Relaxed structures from a DFT study of these cases:
- an O vacancy with added N near the interface of amorphous SiO2 on amorphous InGaZnO4
- an O vacancy near the interface of amorphous SiO2 on amorphous InGaZnO4

They can include metastable forms and reference structures, such as a clean host or a free molecule. Learned potentials proposed many of the starting structures, and made any amorphous part.

A periodic cell (Ga20In20NO149Si35Zn20, charge +1, net moment 2 μB), relaxed in HSE06:
245
Lattice="11 0 0 0 11 0 0 0 26.3236" pbc="T T T"
O 4.763 10.331 0.024
Si 9.321 10.091 0.083
O 7.63 9.979 0.175
O 9.767 0.561 0.404
O 6.727 1.916 0.414
O 1.567 7.506 0.516
Zn 8.861 2.166 0.554
O 4.655 3.775 0.565
Zn 0.442 5.823 0.579
Ga 6.285 0.174 0.708
O 2.175 2.515 0.72
O 2.139 10.454 0.815
In 5.401 5.819 0.906
O 9.534 6.066 0.987
O 6.647 7.481 1.116
O 10.008 9.062 1.163
In 8.62 7.622 1.856
Ga 0.946 8.743 1.897
Zn 3.023 3.884 1.965
In 1.921 1.02 2.189
O 9.095 3.228 2.156
O 1.077 4.751 2.188
O 6.059 10.811 2.475
O 4.342 5.428 2.68
Zn 4.626 9.41 2.7
O 2.74 8.482 2.835
Ga 10.724 3.617 2.85
O 0.01 7.502 3.085
O 0.759 10.268 3.129
O 6.03 2.859 3.212
O 0.485 2.026 3.332
O 3.521 10.96 3.349
Zn 7.885 2.482 3.408
O 3.163 2.554 3.448
Zn 3.691 7.016 3.748
O 8.187 8.564 3.652
Ga 5.572 4.531 3.797
Zn 7.433 10.32 3.823
O 7.034 5.633 3.93
Zn 0.84 5.921 3.885
In 5.041 1.232 4.012
Ga 2.26 9.858 4.147
O 8.576 0.86 4.226
O 5.161 8.253 4.253
O 10.384 4.532 4.488
In 10.656 0.626 4.644
Zn 6.872 7.427 4.832
In 9.99 8.178 4.76
O 2.445 6.159 4.959
Ga 2.559 2.212 5.167
In 8.444 4.943 5.341
O 6.206 10.941 5.26
O 1.744 0.573 5.417
O 4.79 4.593 5.468
O 7.313 3.192 5.646
O 2.647 9.041 5.707
O 10.498 9.865 5.729
O 8.645 6.949 5.823
O 4.252 1.888 5.926
Zn 5.092 9.379 5.942
O 0.244 7.042 6.104
O 1.867 3.578 6.245
In 7.926 1.238 6.336
O 10.113 1.861 6.307
Zn 10.875 3.654 6.302
Ga 3.166 4.965 6.281
Ga 1.96 7.533 6.507
Ga 5.665 3.519 6.742
O 6.24 7.98 6.9
O 9.453 4.787 7.286
In 2.014 10.493 7.258
O 3.209 6.442 7.415
Ga 10.028 6.635 7.462
O 8.116 10.524 7.526
O 6.135 1.848 7.618
Zn 9.997 9.849 7.601
O 4.268 10.158 7.561
Ga 4.511 0.979 7.669
O 6.5 4.898 7.79
O 3.977 3.917 7.91
Ga 7.519 8.808 7.934
Zn 5.314 6.637 8.025
O 1.647 8.608 8.177
O 2.755 1.259 8.251
Zn 10.389 1.659 8.317
O 9.231 8.114 8.259
O 8.507 2.233 8.45
O 0.319 10.96 8.449
Ga 2.426 3.035 8.506
Ga 7.97 4.033 8.605
O 0.435 6.147 8.721
O 0.589 3.24 8.786
Ga 6.868 1.442 9.359
In 2.31 6.997 9.411
O 4.403 7.623 9.511
Ga 10.817 4.705 9.63
O 5.066 0.693 9.678
O 6.869 9.035 9.654
In 4.789 9.609 9.715
Zn 4.942 4.165 9.83
O 8.976 4.937 9.901
O 6.702 3.244 10.013
Zn 0.916 9.653 9.989
O 3.198 3.045 10.283
O 3.45 5.602 10.59
O 6.246 5.928 10.64
O 2.867 10.108 10.736
O 7.66 0.631 10.815
In 3.133 1.114 10.932
O 10.304 10.341 10.877
In 8.366 9.611 10.965
Ga 7.995 5.934 11.123
O 1.384 8.007 11.107
O 0.53 4.98 11.32
Ga 4.765 6.723 11.346
O 9.713 2.501 11.5
Zn 2.387 4.284 11.532
O 8.988 7.361 11.65
In 7.704 2.454 11.848
Ga 10.57 0.878 11.876
O 1.261 1.598 11.965
O 4.742 8.463 12.079
In 0.161 6.904 12.376
O 5.751 2.543 12.482
Zn 10.635 3.817 12.613
N 7.538 4.787 12.688
In 2.696 8.933 12.728
O 7.579 9.464 12.899
O 3.604 1.103 13.001
O 4.514 5.662 13.126
O 9.914 0.027 13.447
O 2.158 6.861 13.422
O 2.389 4.163 13.473
Ga 5.752 9.151 13.547
Si 5.081 1.484 13.568
O 10.158 5.489 13.623
Zn 8.523 7.886 13.592
O 5.926 0.109 13.662
O 10.416 8.368 13.724
O 1.363 10.145 13.756
Zn 7.903 0.138 13.937
Si 3.061 5.607 13.929
In 1.912 2.01 13.986
O 8.216 2.076 14.029
O 10.861 2.668 14.142
In 5.779 4.159 14.055
Si 10.839 9.866 14.169
O 6.634 7.681 14.396
O 4.081 9.203 14.517
O 4.966 2.437 14.84
Si 9.478 2.533 14.978
Si 9.756 5.438 15.197
O 8.653 6.628 15.431
O 9.091 4.009 15.529
O 3.4 5.605 15.508
O 6.389 5.251 15.589
Si 7.003 6.697 15.646
O 10.364 10.007 15.729
O 2.075 1.97 15.957
O 0.047 5.669 16.116
Si 4.054 9.671 16.087
O 9.733 1.534 16.213
O 5.384 10.57 16.276
O 7.889 10.79 16.415
O 2.743 10.493 16.502
Si 9.503 0.002 16.662
Si 3.57 5.105 17.048
Si 2.448 0.973 17.135
O 4.38 3.732 17.086
O 6.647 7.389 17.05
O 4.224 8.437 17.093
Si 6.504 0.178 17.241
O 6.286 1.771 17.399
Si 0.56 5.511 17.635
O 2.073 4.944 17.65
Si 5.258 7.487 17.885
O 3.759 1.402 18.002
Si 4.935 2.507 17.955
O 4.446 6.104 17.975
O 1.241 0.885 18.201
O 9.88 10.763 18.197
O 0.546 7.001 18.269
O 10.563 4.551 18.474
O 6.491 10.511 18.709
Si 10.901 0.702 19.052
O 10.08 2.075 19.271
O 5.744 8.072 19.32
O 5.327 3.063 19.428
O 2.587 8.114 19.578
Si 10.33 3.584 19.75
Si 1.145 7.388 19.707
Si 5.872 9.6 19.889
O 4.342 9.959 20.293
O 0.255 0.034 20.465
O 3.115 4.003 20.457
O 0.161 8.403 20.485
O 1.345 6.035 20.551
O 0.645 3.535 20.671
Si 4.695 3.838 20.679
O 9.099 4.108 20.681
Si 3.327 8.829 20.835
O 5.261 5.349 20.856
Si 1.766 4.585 21.093
O 6.72 9.785 21.239
Si 0.608 9.724 21.324
O 4.048 7.661 21.71
O 2.182 9.591 21.683
O 4.968 3.005 22.032
Si 5.007 6.406 22.051
Si 8.819 3.97 22.267
O 6.467 6.959 22.414
O 7.545 3.03 22.534
O 1.901 4.737 22.689
O 10.838 9.799 22.72
O 8.892 8.039 22.83
Si 6.764 10.369 22.766
O 6.086 0.832 22.876
Si 6.117 2.429 22.999
O 10.161 3.443 22.993
O 8.531 5.415 22.995
O 8.346 10.604 23.069
Si 7.847 6.881 23.203
O 4.355 5.575 23.308
Si 9.435 9.469 23.395
O 6.11 9.369 23.827
Si 2.912 5.075 23.885
O 5.787 2.888 24.522
Si 10.567 3.473 24.563
O 2.367 6.36 24.724
O 0.73 2.387 24.83
O 2.965 3.715 24.782
O 7.578 6.921 24.812
O 9.683 9.417 24.982
O 2.974 0.938 25.111
O 2.836 9.103 25.071
O 10.888 4.96 25.166
O 9.131 3.208 25.307
Si 2.243 2.387 25.422
In 8.703 5.29 25.631
In 6.196 8.461 25.614
Si 2.759 7.593 25.699
Si 3.161 10.496 25.88
Si 5.957 3.229 26.089
O 4.313 7.297 26.175
O 6.879 4.569 26.316

A periodic cell (Ga20In20NO149Si35Zn20, net moment 1 μB), relaxed in HSE06:
245
Lattice="11 0 0 0 11 0 0 0 26.3236" pbc="T T T"
O 6.872 4.559 0.001
O 4.76 10.328 0.007
Si 9.309 10.084 0.085
O 7.619 9.972 0.17
O 9.749 0.558 0.387
O 6.709 1.904 0.405
O 1.556 7.501 0.522
Zn 8.84 2.159 0.582
O 4.641 3.771 0.552
Zn 0.434 5.814 0.587
Ga 6.272 0.163 0.714
O 2.168 2.508 0.716
O 2.14 10.46 0.811
In 5.393 5.807 0.92
O 9.529 6.059 0.993
O 6.65 7.462 1.115
O 9.994 9.057 1.164
In 8.62 7.612 1.874
Ga 0.935 8.728 1.917
Zn 2.997 3.881 1.975
In 1.91 1.014 2.195
O 9.052 3.227 2.173
O 1.051 4.739 2.185
O 6.05 10.783 2.474
O 4.321 5.412 2.676
Zn 4.618 9.391 2.737
O 2.724 8.472 2.845
Ga 10.69 3.612 2.857
O 10.978 7.493 3.088
O 0.751 10.26 3.119
O 5.993 2.841 3.19
O 0.437 2.007 3.299
O 3.513 10.944 3.348
O 3.123 2.538 3.437
Zn 7.859 2.502 3.466
O 8.169 8.561 3.651
Ga 5.552 4.511 3.8
Zn 3.665 6.998 3.757
O 7.015 5.613 3.925
Zn 0.806 5.909 3.898
Zn 7.415 10.31 3.852
In 5.038 1.204 4.015
O 8.556 0.85 4.24
Ga 2.24 9.86 4.161
O 5.144 8.216 4.272
O 10.36 4.529 4.49
In 10.639 0.627 4.649
In 9.958 8.175 4.774
O 2.419 6.141 4.942
Zn 6.846 7.403 4.852
Ga 2.562 2.208 5.172
O 6.166 10.893 5.265
O 1.74 0.565 5.391
In 8.416 4.952 5.374
O 4.761 4.58 5.462
O 7.302 3.175 5.59
O 2.629 9.021 5.713
O 10.553 9.849 5.717
O 8.596 6.965 5.819
O 4.259 1.884 5.9
Zn 5.066 9.32 5.979
O 0.195 7.029 6.106
O 10.113 1.869 6.304
O 1.869 3.565 6.252
Zn 10.876 3.663 6.321
Ga 3.15 4.981 6.292
In 7.937 1.266 6.359
Ga 1.898 7.534 6.523
Ga 5.652 3.53 6.743
O 6.238 7.959 6.967
O 9.462 4.796 7.273
In 2 10.494 7.251
O 3.008 6.388 7.45
O 8.181 10.524 7.449
Ga 10.023 6.632 7.508
Ga 4.509 0.979 7.644
O 6.134 1.847 7.605
Zn 10.046 9.836 7.595
O 4.254 10.157 7.564
O 6.594 4.917 7.679
O 3.992 3.892 7.904
Ga 7.535 8.861 7.892
O 2.747 1.266 8.163
O 1.601 8.631 8.19
Zn 10.366 1.666 8.339
O 9.225 8.132 8.255
O 8.49 2.241 8.445
Zn 5.704 6.634 8.39
O 0.318 10.99 8.447
Ga 2.397 3.018 8.466
Ga 7.968 4.039 8.606
O 0.568 3.261 8.748
O 0.384 6.171 8.781
Ga 6.812 1.494 9.405
In 2.308 6.975 9.404
O 4.361 7.645 9.51
O 6.854 9.128 9.598
O 5.032 0.721 9.671
Ga 10.799 4.691 9.655
In 4.758 9.628 9.702
Zn 4.829 4.075 9.825
O 6.629 3.316 9.929
O 8.969 4.931 9.897
Zn 0.938 9.643 9.987
O 3.12 3.01 10.26
O 6.316 6.157 10.424
O 3.513 5.554 10.57
O 7.682 0.716 10.823
O 2.873 10.127 10.754
In 8.362 9.677 10.899
O 10.322 10.333 10.858
In 3.186 1.121 11.032
O 1.407 7.989 11.104
Ga 7.975 5.897 11.185
O 0.541 4.971 11.331
Ga 4.797 6.731 11.321
O 9.79 2.48 11.446
Zn 2.384 4.285 11.528
O 9.018 7.331 11.64
In 7.753 2.624 11.835
Ga 10.608 0.873 11.858
O 1.303 1.571 12.012
O 4.754 8.47 12.082
O 5.713 2.429 12.313
In 0.141 6.901 12.358
Zn 10.604 3.807 12.613
N 7.534 4.653 12.558
In 2.707 8.903 12.734
O 7.569 9.476 12.806
O 3.62 1.104 13.105
O 4.556 5.707 13.087
O 9.948 0.016 13.424
O 2.175 6.847 13.405
Si 5.139 1.524 13.541
O 2.451 4.162 13.462
Zn 8.513 7.901 13.53
Ga 5.76 9.186 13.544
O 10.162 5.478 13.628
O 5.944 0.116 13.704
O 10.405 8.354 13.727
Zn 7.925 0.172 13.765
O 1.378 10.094 13.776
Si 3.111 5.614 13.904
In 1.925 2.049 14.013
O 8.253 2.061 14.021
In 5.952 4.252 13.966
O 10.879 2.687 14.169
Si 10.845 9.848 14.166
O 6.694 7.774 14.43
O 4.094 9.201 14.533
O 5.145 2.545 14.768
Si 9.485 2.525 14.987
Si 9.75 5.429 15.197
O 9.079 4.002 15.536
O 3.422 5.626 15.49
O 8.666 6.623 15.46
O 6.335 5.343 15.598
Si 7.024 6.751 15.664
O 10.361 10.003 15.722
O 2.122 2.001 15.984
O 0.052 5.644 16.113
Si 4.065 9.682 16.094
O 9.745 1.528 16.226
O 5.385 10.587 16.304
O 2.754 10.508 16.517
O 7.901 10.771 16.494
Si 9.509 10.993 16.668
Si 3.605 5.116 17.02
O 4.394 3.731 17.076
O 6.673 7.445 17.076
O 4.224 8.451 17.111
Si 2.478 0.989 17.151
Si 6.513 0.183 17.266
O 6.31 1.78 17.416
O 2.105 4.963 17.635
Si 0.584 5.502 17.622
Si 5.271 7.503 17.888
O 3.789 1.409 18.022
Si 4.959 2.52 17.953
O 4.476 6.108 17.964
O 1.276 0.911 18.226
O 9.933 10.748 18.195
O 0.549 6.991 18.265
O 10.602 4.536 18.479
O 6.463 10.533 18.746
Si 10.928 0.7 19.053
O 10.091 2.063 19.28
O 5.729 8.077 19.34
O 5.342 3.085 19.427
O 2.581 8.107 19.589
Si 1.137 7.382 19.703
Si 10.347 3.573 19.751
Si 5.855 9.603 19.909
O 4.326 9.956 20.328
O 0.275 0.031 20.471
O 3.118 4.012 20.459
O 0.151 8.398 20.481
O 1.332 6.031 20.554
O 0.652 3.523 20.688
Si 4.698 3.842 20.679
O 9.111 4.1 20.676
O 5.267 5.349 20.872
Si 3.316 8.816 20.852
Si 1.766 4.586 21.096
Si 0.6 9.714 21.326
O 6.708 9.78 21.257
O 4.034 7.646 21.727
O 2.168 9.565 21.705
O 4.963 2.996 22.027
Si 5.003 6.401 22.067
Si 8.816 3.962 22.259
O 6.459 6.964 22.428
O 7.54 3.022 22.519
O 1.902 4.747 22.691
O 10.822 9.796 22.716
O 8.885 8.033 22.831
Si 6.752 10.363 22.781
O 6.077 0.828 22.89
Si 6.113 2.426 22.997
O 10.147 3.433 23.001
O 8.523 5.409 22.978
O 8.335 10.599 23.083
Si 7.844 6.873 23.206
O 4.356 5.567 23.323
Si 9.425 9.462 23.401
O 6.1 9.36 23.839
Si 2.908 5.071 23.894
O 5.789 2.898 24.515
Si 10.555 3.463 24.571
O 2.363 6.354 24.735
O 0.722 2.38 24.828
O 2.955 3.704 24.776
O 7.579 6.908 24.815
O 9.677 9.404 24.985
O 2.968 0.933 25.099
O 2.828 9.095 25.075
O 10.878 4.953 25.166
O 9.124 3.197 25.323
Si 2.235 2.378 25.422
In 8.693 5.279 25.648
In 6.189 8.451 25.627
Si 2.752 7.589 25.71
Si 3.157 10.493 25.878
Si 5.946 3.223 26.088
O 4.305 7.292 26.186

A periodic cell (Ga20In20NO149Si35Zn20, charge -1), relaxed in HSE06:
245
Lattice="11 0 0 0 11 0 0 0 26.3236" pbc="T T T"
Si 9.313 10.067 0.086
O 7.624 9.964 0.161
O 9.754 0.544 0.372
O 6.713 1.894 0.386
O 4.648 3.768 0.546
O 1.546 7.498 0.522
Zn 8.839 2.141 0.592
Zn 0.443 5.798 0.589
Ga 6.274 0.157 0.703
O 2.175 2.504 0.705
O 2.167 10.477 0.795
In 5.396 5.796 0.941
O 9.539 6.046 0.987
O 6.665 7.44 1.108
O 9.992 9.04 1.164
In 8.633 7.587 1.891
Ga 0.908 8.694 1.942
Zn 2.972 3.875 1.984
In 1.9 1.007 2.188
O 9.018 3.224 2.165
O 1.035 4.726 2.182
O 6.032 10.762 2.452
O 4.286 5.395 2.67
Zn 4.598 9.373 2.741
Ga 10.661 3.604 2.846
O 2.69 8.453 2.841
O 10.936 7.471 3.102
O 0.734 10.247 3.096
O 5.956 2.824 3.159
O 0.393 1.985 3.253
O 3.5 10.919 3.335
O 3.086 2.511 3.416
Zn 7.831 2.522 3.487
O 8.156 8.563 3.633
Ga 5.521 4.487 3.795
Zn 3.623 6.978 3.762
Zn 7.397 10.303 3.839
O 6.983 5.594 3.88
Zn 0.771 5.887 3.922
In 5.019 1.185 4
O 8.537 0.84 4.222
Ga 2.214 9.858 4.159
O 5.112 8.187 4.255
O 10.324 4.525 4.464
In 10.622 0.613 4.628
Zn 6.813 7.388 4.814
In 9.922 8.158 4.803
O 2.385 6.133 4.95
Ga 2.539 2.196 5.168
O 6.131 10.853 5.234
O 1.722 0.542 5.353
In 8.381 4.96 5.371
O 7.3 3.164 5.525
O 4.726 4.569 5.451
O 2.587 8.995 5.698
O 10.543 9.84 5.711
O 8.522 6.971 5.782
O 4.243 1.88 5.862
Zn 5.044 9.29 5.973
O 0.158 7.007 6.132
O 1.825 3.572 6.18
In 7.948 1.263 6.338
O 10.117 1.851 6.286
Zn 10.855 3.654 6.306
Ga 3.115 4.958 6.309
Ga 1.87 7.518 6.535
Ga 5.613 3.515 6.729
O 6.2 7.936 6.97
O 9.458 4.792 7.23
In 1.971 10.473 7.237
O 8.161 10.498 7.415
O 6.123 1.822 7.514
O 2.978 6.373 7.458
O 4.209 10.129 7.53
Ga 4.484 0.952 7.609
O 6.587 4.903 7.614
Ga 10.043 6.59 7.576
Zn 10.033 9.824 7.599
O 3.952 3.876 7.9
Ga 7.518 8.833 7.869
O 2.713 1.274 8.053
O 9.215 8.113 8.23
O 1.578 8.617 8.193
Zn 10.359 1.662 8.35
O 8.473 2.231 8.379
Zn 5.699 6.623 8.414
O 0.303 10.98 8.443
Ga 2.39 2.975 8.54
Ga 7.936 4.021 8.57
O 0.559 3.247 8.764
O 0.38 6.121 8.83
Ga 6.789 1.453 9.306
In 2.286 6.969 9.423
O 4.337 7.635 9.532
O 5.02 0.7 9.551
O 6.846 9.087 9.578
Ga 10.761 4.643 9.716
In 4.75 9.618 9.696
O 6.574 3.273 9.84
O 8.931 4.955 9.809
Zn 4.79 4.095 9.863
Zn 0.968 9.703 10.039
O 3.115 2.995 10.294
O 6.257 6.075 10.408
O 3.436 5.549 10.621
O 7.652 0.667 10.712
O 2.941 10.191 10.82
In 8.384 9.657 10.858
O 10.333 10.371 10.87
O 1.41 8.024 11.106
In 3.386 1.172 11.222
Ga 7.925 5.789 11.203
Ga 4.774 6.712 11.343
O 9.715 2.46 11.362
O 0.403 4.938 11.415
Zn 2.238 4.246 11.543
O 8.961 7.288 11.596
In 7.607 2.55 11.733
Ga 10.634 0.955 11.848
O 1.359 1.589 12.015
O 5.499 2.075 12.058
O 4.793 8.471 12.097
In 0.175 6.903 12.375
N 7.845 4.485 12.547
Zn 9.97 3.99 12.635
In 2.747 8.916 12.746
O 7.579 9.523 12.765
O 4.676 5.723 13.089
O 9.995 0.075 13.423
O 3.566 1.097 13.364
O 2.271 6.845 13.356
Zn 8.524 7.909 13.44
Si 5.137 1.515 13.549
O 2.543 4.18 13.457
Ga 5.797 9.203 13.556
O 10.383 8.402 13.664
O 5.957 0.116 13.799
Zn 7.956 0.182 13.752
O 10.218 5.646 13.759
O 1.402 10.054 13.796
In 6.295 4.383 13.949
Si 3.217 5.619 13.878
In 1.829 2.186 14.014
O 8.217 2.047 14.069
O 10.784 2.796 14.075
Si 10.856 9.872 14.139
O 6.814 7.828 14.452
O 5.378 2.688 14.594
O 4.138 9.178 14.567
Si 9.462 2.559 14.981
Si 9.779 5.482 15.294
O 3.456 5.673 15.48
O 9.075 4.04 15.563
O 6.36 5.454 15.636
O 8.725 6.663 15.681
Si 7.094 6.842 15.734
O 10.359 10.012 15.699
O 2.069 2.08 15.997
Si 4.066 9.711 16.106
O 9.788 1.554 16.212
O 0.113 5.61 16.178
O 5.397 10.587 16.359
O 2.767 10.579 16.482
O 7.927 10.792 16.531
Si 9.538 0.018 16.65
O 4.469 3.76 17.018
Si 3.668 5.143 16.991
Si 2.478 1.051 17.128
O 6.652 7.585 17.094
O 4.163 8.5 17.165
Si 6.538 0.197 17.288
O 6.335 1.798 17.415
O 2.189 4.963 17.66
Si 0.665 5.489 17.665
Si 4.989 2.556 17.928
Si 5.25 7.564 17.9
O 3.799 1.47 17.99
O 4.524 6.133 17.955
O 1.317 0.938 18.249
O 9.981 10.76 18.175
O 0.617 6.986 18.297
O 10.681 4.532 18.531
O 6.477 10.574 18.784
Si 10.961 0.703 19.049
O 10.114 2.058 19.303
O 5.36 3.128 19.406
O 5.703 8.113 19.368
O 2.621 8.118 19.641
Si 1.184 7.379 19.738
Si 10.38 3.563 19.78
Si 5.864 9.634 19.933
O 4.345 9.996 20.389
O 0.296 0.02 20.466
O 3.123 3.979 20.471
O 0.186 8.385 20.514
O 1.374 6.022 20.582
O 0.665 3.508 20.744
Si 4.708 3.851 20.671
O 9.129 4.097 20.683
O 5.24 5.369 20.876
Si 3.343 8.842 20.9
Si 1.788 4.571 21.12
Si 0.618 9.718 21.34
O 6.738 9.784 21.273
O 2.182 9.584 21.742
O 4.056 7.675 21.784
O 4.994 2.997 22.01
Si 5.013 6.412 22.085
Si 8.833 3.959 22.265
O 6.484 6.952 22.421
O 7.559 3.017 22.524
O 1.931 4.745 22.71
O 10.826 9.812 22.722
O 8.9 8.034 22.827
Si 6.766 10.361 22.798
O 6.088 0.826 22.902
Si 6.128 2.425 22.997
O 10.158 3.423 23.009
O 8.544 5.408 22.979
O 8.345 10.601 23.112
Si 7.863 6.871 23.208
O 4.382 5.572 23.346
Si 9.436 9.46 23.41
O 6.112 9.346 23.841
Si 2.933 5.072 23.913
O 5.795 2.906 24.507
Si 10.567 3.454 24.577
O 0.74 2.374 24.816
O 2.978 3.699 24.779
O 2.378 6.349 24.75
O 7.595 6.905 24.813
O 9.693 9.382 24.99
O 2.986 0.933 25.075
O 2.832 9.089 25.072
O 10.89 4.946 25.164
O 9.14 3.185 25.332
Si 2.251 2.372 25.416
In 6.194 8.442 25.636
In 8.699 5.267 25.651
Si 2.755 7.591 25.726
Si 3.172 10.495 25.862
Si 5.952 3.221 26.084
O 4.304 7.294 26.211
O 6.877 4.556 26.319
O 4.778 10.322 26.29

A periodic cell (Ga20In20O150Si35Zn20), relaxed in r2SCAN:
245
Lattice="11 0 0 0 11 0 0 0 26.3236" pbc="T T T"
Si 9.348 10.041 0.16
O 7.676 9.983 0.286
O 6.798 1.921 0.384
O 9.866 0.495 0.488
O 4.689 3.751 0.522
Zn 8.923 2.098 0.584
Zn 0.488 5.792 0.587
O 1.523 7.544 0.574
Ga 6.306 0.198 0.694
O 2.175 2.555 0.744
In 5.383 5.791 0.913
O 9.587 5.966 1.013
O 2.927 10.55 1.047
O 6.699 7.386 1.115
O 9.972 8.934 1.194
Zn 2.901 3.942 2.041
In 8.628 7.444 1.995
O 9.03 3.215 2.14
Ga 0.718 8.591 2.074
In 1.99 1.031 2.218
O 1.038 4.798 2.237
O 5.738 10.787 2.371
O 4.196 5.431 2.649
Zn 4.126 9.495 2.617
Ga 10.642 3.668 2.852
O 0.692 10.389 2.86
O 5.879 2.86 3.078
O 2.364 8.442 3.054
O 10.708 7.422 3.23
O 0.459 2.078 3.269
Zn 7.744 2.554 3.379
O 3.105 2.56 3.475
Zn 7.141 10.187 3.645
Ga 5.455 4.513 3.744
O 8.046 8.534 3.656
O 3.311 10.931 3.67
O 6.949 5.594 3.811
Zn 3.514 7.005 3.762
O 8.332 0.74 3.879
In 4.943 1.224 3.954
Zn 0.638 5.892 4.052
O 4.992 8.252 4.098
In 10.38 0.589 4.182
Ga 1.848 9.93 4.386
O 10.27 4.494 4.496
Zn 6.666 7.377 4.729
O 2.295 6.137 5.031
In 9.723 8.172 4.99
Ga 2.516 2.132 5.204
O 6.084 10.879 5.192
In 8.334 4.912 5.34
O 10.9 9.794 5.283
O 7.252 3.082 5.439
O 4.717 4.619 5.431
O 1.605 0.59 5.554
O 8.352 6.93 5.835
O 2.657 9.004 5.789
Zn 4.897 9.3 5.844
O 4.276 1.913 5.908
O 9.825 1.469 6.103
In 7.699 1.029 6.153
O 1.798 3.491 6.296
Ga 3.094 4.909 6.295
O 0.085 7.029 6.299
Zn 10.689 3.155 6.618
Ga 1.882 7.498 6.56
Ga 5.606 3.453 6.662
O 8.407 9.954 6.737
O 6.077 7.929 6.8
Zn 10.194 10.631 6.97
O 9.379 4.563 7.197
O 3.199 6.391 7.43
In 2.16 10.43 7.389
O 6.242 1.847 7.568
O 6.574 4.857 7.57
O 4.391 10.15 7.58
Ga 4.634 0.984 7.684
Ga 10.159 6.242 7.695
Ga 7.607 8.556 7.658
O 3.96 3.84 7.877
Zn 5.283 6.504 7.887
O 2.876 1.227 8.203
O 1.661 8.495 8.23
Ga 2.268 2.941 8.309
O 0.342 10.937 8.388
O 0.4 3.029 8.539
Ga 7.956 3.935 8.531
O 8.808 7.318 8.476
O 8.493 2.085 8.683
O 0.535 5.785 8.884
Zn 10.294 1.424 9.341
In 2.373 6.891 9.447
O 7.138 9.274 9.364
O 4.612 7.533 9.513
O 5.223 0.739 9.71
In 4.949 9.585 9.653
Ga 6.939 1.59 9.752
O 9.011 4.887 9.803
O 6.54 3.437 9.931
Zn 4.599 3.943 9.869
Ga 10.866 4.276 9.901
Zn 0.968 9.714 9.927
O 2.714 3.04 10.138
Ga 8.339 6.627 10.159
O 2.903 10.223 10.404
O 3.543 5.53 10.618
In 8.678 9.826 10.756
O 10.553 10.832 10.81
O 6.713 6.162 10.942
In 3.387 1.217 10.974
O 10.342 2.631 10.991
O 1.47 8.079 11.041
O 7.778 0.738 11.146
Ga 4.934 6.692 11.323
O 9.383 7.601 11.285
O 0.515 4.982 11.538
Zn 2.384 4.225 11.667
In 7.387 4.189 11.824
O 4.498 2.976 11.866
O 4.835 8.536 12.009
Ga 10.876 1.259 12.187
O 1.69 1.738 12.376
In 0.355 6.931 12.414
Zn 9.917 4.057 12.511
In 2.721 9.197 12.469
O 5.766 2.914 12.607
O 7.793 9.403 12.564
O 3.907 0.052 12.658
Zn 7.798 0.486 13.1
O 4.65 5.974 13.053
Zn 8.679 7.707 13.198
Ga 6.165 8.945 13.218
O 9.866 0.125 13.359
O 2.278 7.093 13.437
O 2.551 4.402 13.636
O 10.413 8.409 13.64
O 9.971 5.76 13.692
O 1.298 10.186 13.666
O 10.505 2.637 13.787
Si 3.282 5.878 13.889
O 6.12 10.671 14.011
Si 4.583 0.181 14.092
O 6.915 7.464 14.088
Si 10.768 9.925 14.078
In 2.208 2.392 14.231
O 7.851 2.064 14.383
O 4.372 1.67 14.73
In 5.992 3.116 14.732
Si 9.344 2.517 14.939
O 3.825 9.929 14.878
O 6.47 5.018 15.193
Si 9.729 5.492 15.281
Si 6.99 6.501 15.427
O 3.569 5.926 15.507
O 9.171 3.999 15.555
O 10.3 10.016 15.655
O 8.588 6.513 15.794
O 9.813 1.553 16.144
O 0.105 5.658 16.107
O 1.861 2.132 16.168
Si 3.871 9.897 16.506
Si 9.54 0.039 16.636
O 6.292 7.331 16.621
O 7.915 10.859 16.671
O 4.527 3.834 16.792
O 5.299 10.594 16.786
Si 3.647 5.229 16.948
O 3.954 8.433 17.123
O 2.607 10.698 17.071
O 6.261 1.94 17.237
Si 6.571 0.319 17.419
Si 2.338 1.269 17.423
O 2.174 4.889 17.537
Si 0.655 5.481 17.607
Si 5.171 7.556 17.747
Si 4.975 2.726 17.911
O 4.461 6.124 18.035
O 3.731 1.754 18.122
O 10.09 10.842 18.14
O 0.705 6.968 18.258
O 10.672 4.527 18.487
O 1.239 1.336 18.586
O 5.89 8.293 19.015
O 6.593 10.912 18.982
Si 10.843 0.819 19.184
O 5.435 3.378 19.304
O 9.905 2.124 19.429
O 2.713 8.086 19.633
Si 1.26 7.37 19.711
Si 10.344 3.634 19.802
Si 5.966 9.701 19.866
O 4.421 9.993 20.267
O 3.15 3.922 20.476
O 1.435 6.006 20.543
O 0.269 8.397 20.47
O 0.132 0.032 20.556
O 0.671 3.521 20.709
Si 4.745 3.924 20.664
O 9.169 4.275 20.739
O 5.174 5.465 20.884
Si 3.405 8.89 20.862
Si 1.818 4.556 21.118
O 6.799 9.665 21.233
Si 0.643 9.725 21.342
O 2.242 9.701 21.628
O 4.147 7.789 21.806
O 5.122 3.001 21.927
Si 5.039 6.476 22.134
Si 8.892 4.004 22.317
O 6.552 6.903 22.427
O 7.649 3.007 22.53
O 1.967 4.774 22.706
Si 6.9 10.321 22.734
O 6.188 0.784 22.805
O 8.981 8.011 22.845
O 10.966 9.694 22.789
Si 6.212 2.389 22.957
O 10.239 3.449 23.008
O 8.49 10.604 22.978
O 8.581 5.402 23.121
Si 7.905 6.898 23.267
O 4.39 5.641 23.386
Si 9.52 9.443 23.423
O 6.353 9.264 23.79
Si 2.926 5.148 23.942
O 5.818 2.832 24.469
Si 10.635 3.444 24.586
O 0.804 2.357 24.814
O 2.982 3.781 24.823
O 2.374 6.447 24.758
O 7.65 6.955 24.867
O 9.684 9.424 25.018
O 3.045 0.99 25.123
O 10.973 4.932 25.177
O 2.816 9.187 25.151
O 9.208 3.148 25.33
Si 2.298 2.425 25.453
In 8.744 5.254 25.64
In 6.284 8.477 25.672
Si 2.74 7.668 25.783
Si 3.421 10.558 25.839
O 5.059 10.382 25.914
Si 5.995 3.216 26.044
O 6.892 4.573 26.224
O 4.286 7.375 26.283
